Relaxed structures: YLuO3/PbZr0.75Ti0.25O3 on CaZrO3(001)

Each layer is strained to the substrate's lattice, and an alloy is one ordered cell. In a superlattice, the layers' middles were held while the interfaces relaxed.

Bulk YLuO3, strained in its (001) plane, started from a⁻a⁻c⁺ tilts (YLuO3), relaxed in r2SCAN:
{"group": "Pnma", "cell": {"a": 5.671, "b": 8.338, "c": 5.671}, "sites": [["Lu", "4a", 0, 0, 0], ["O", "4c", 0.0733, 0.25, 0.1463], ["O", "8d", 0.1926, 0.0802, 0.6928], ["Y", "4c", 0.0533, 0.75, 0.4777]]}

Bulk YLuO3, strained in its (001) plane, started from a⁻a⁻c⁻ tilts (YLuO3), relaxed in r2SCAN:
{"group": "Imma", "cell": {"a": 5.671, "b": 8.541, "c": 5.671}, "sites": [["Lu", "4b", 0, 0, 0.5], ["O", "4e", 0, 0.25, 0.3463], ["O", "8g", 0.25, 0.09, 0.75], ["Y", "4e", 0, 0.25, 0.958]]}

A superlattice of the two layers (13 Lu, 72 O, 11 Pb, 3 Ti, 13 Y and 8 Zr atoms), relaxed in r2SCAN:
120
Lattice="5.671 0 0 0 5.671 0 -0.1614 -0.0467 50.0021" pbc="T T T"
O 3.743 0.839 0.151
O 4.802 3.711 0.151
O 0.202 5.525 2.026
Pb 2.813 0.207 2.223
O 2.596 2.688 2.183
Pb 5.63 2.972 2.205
O 4.139 1.334 3.979
O 4.262 4.068 4.05
Zr -0.01 0.015 4.149
Ti 2.777 2.854 4.135
O 1.461 1.386 4.305
O 1.457 4.151 4.33
Pb 2.844 0.133 6.176
O 3.037 2.638 6.204
Pb 5.519 2.923 6.227
O 5.398 5.648 6.232
O 1.705 4.58 8.119
O 0.999 1.763 8.341
Zr 2.777 2.819 8.329
O 4.555 3.874 8.317
Zr 5.612 5.654 8.329
O 3.848 1.057 8.539
Pb 0.005 2.851 10.441
O 0.113 5.45 10.415
O 2.578 2.999 10.469
Pb 2.732 5.601 10.505
O 4.221 1.545 12.282
O 1.496 1.321 12.476
Ti 2.747 2.81 12.494
O 3.999 4.299 12.511
Zr 5.583 5.646 12.494
O 1.274 4.075 12.706
Pb 2.763 0.019 14.482
O 2.917 2.621 14.519
Pb 5.49 2.769 14.546
O 5.382 0.17 14.572
O 1.617 4.549 16.436
O 0.909 1.757 16.576
Zr 2.693 2.788 16.675
O 4.453 3.883 16.741
Zr 5.554 5.621 16.67
O 3.784 1.048 16.87
Pb -0.052 2.667 18.725
O 0.144 0.007 18.779
O 2.356 2.861 18.805
Pb 2.684 5.559 18.797
O 3.809 1.2 20.574
O 4.231 3.992 20.559
Ti 2.795 2.855 20.892
Zr 5.476 5.64 20.895
O 1.139 1.563 21.184
O 1.559 4.453 21.243
O 3.147 2.589 22.71
Y 2.608 0.308 22.778
Pb -0.003 2.885 22.85
O 4.845 0.008 22.86
O 1.18 1.579 24.257
O 1.903 4.699 24.421
Lu 2.736 2.824 25.006
Lu 0.004 5.581 24.994
O 4.002 1.162 25.625
O 4.494 3.932 25.67
O 1.89 3.224 27.027
Y 2.909 5.357 26.959
O 0.767 0.385 27.063
Y 5.404 2.477 27.084
O 3.831 1.084 28.425
O 4.423 3.916 28.462
Lu 2.697 2.806 29.134
Lu 5.548 5.628 29.141
O 0.957 1.704 29.809
O 1.578 4.513 29.854
Y 2.556 0.256 31.245
O 3.514 2.375 31.227
Y -0.016 3.097 31.233
O 4.689 5.215 31.229
O 0.932 1.696 32.659
O 1.581 4.532 32.659
Lu 2.674 2.789 33.327
Lu 5.51 5.624 33.327
O 3.768 1.046 33.995
O 4.416 3.881 33.995
O 0.668 0.369 35.411
Y 5.383 2.486 35.411
O 1.844 3.205 35.411
Y 2.801 5.322 35.411
O 3.768 1.046 36.827
O 4.416 3.881 36.827
Lu 2.674 2.789 37.496
Lu 5.51 5.624 37.496
O 0.932 1.696 38.164
O 1.581 4.532 38.164
Y 2.548 0.256 39.58
O 3.504 2.373 39.58
Y -0.035 3.091 39.58
O 4.68 5.209 39.58
O 0.932 1.69 40.987
O 1.567 4.524 40.981
Lu 2.657 2.79 41.668
Lu 5.513 5.625 41.665
O 3.776 1.06 42.334
O 4.387 3.903 42.345
O 0.687 0.383 43.747
Y 5.339 2.486 43.749
O 1.81 3.215 43.742
Y 2.825 5.32 43.758
O 3.806 1.079 45.138
O 4.383 3.903 45.163
Lu 2.63 2.782 45.817
Lu -0.129 5.617 45.805
O 1.596 4.542 46.51
O 0.927 1.677 46.564
O 3.435 2.4 47.873
O 4.723 5.248 47.904
Y 2.531 0.266 47.975
Y -0.094 3.066 47.978
O 1.438 4.44 49.325
O 0.934 1.527 49.386
Zr 5.402 5.601 49.907
Lu 2.706 2.812 49.956
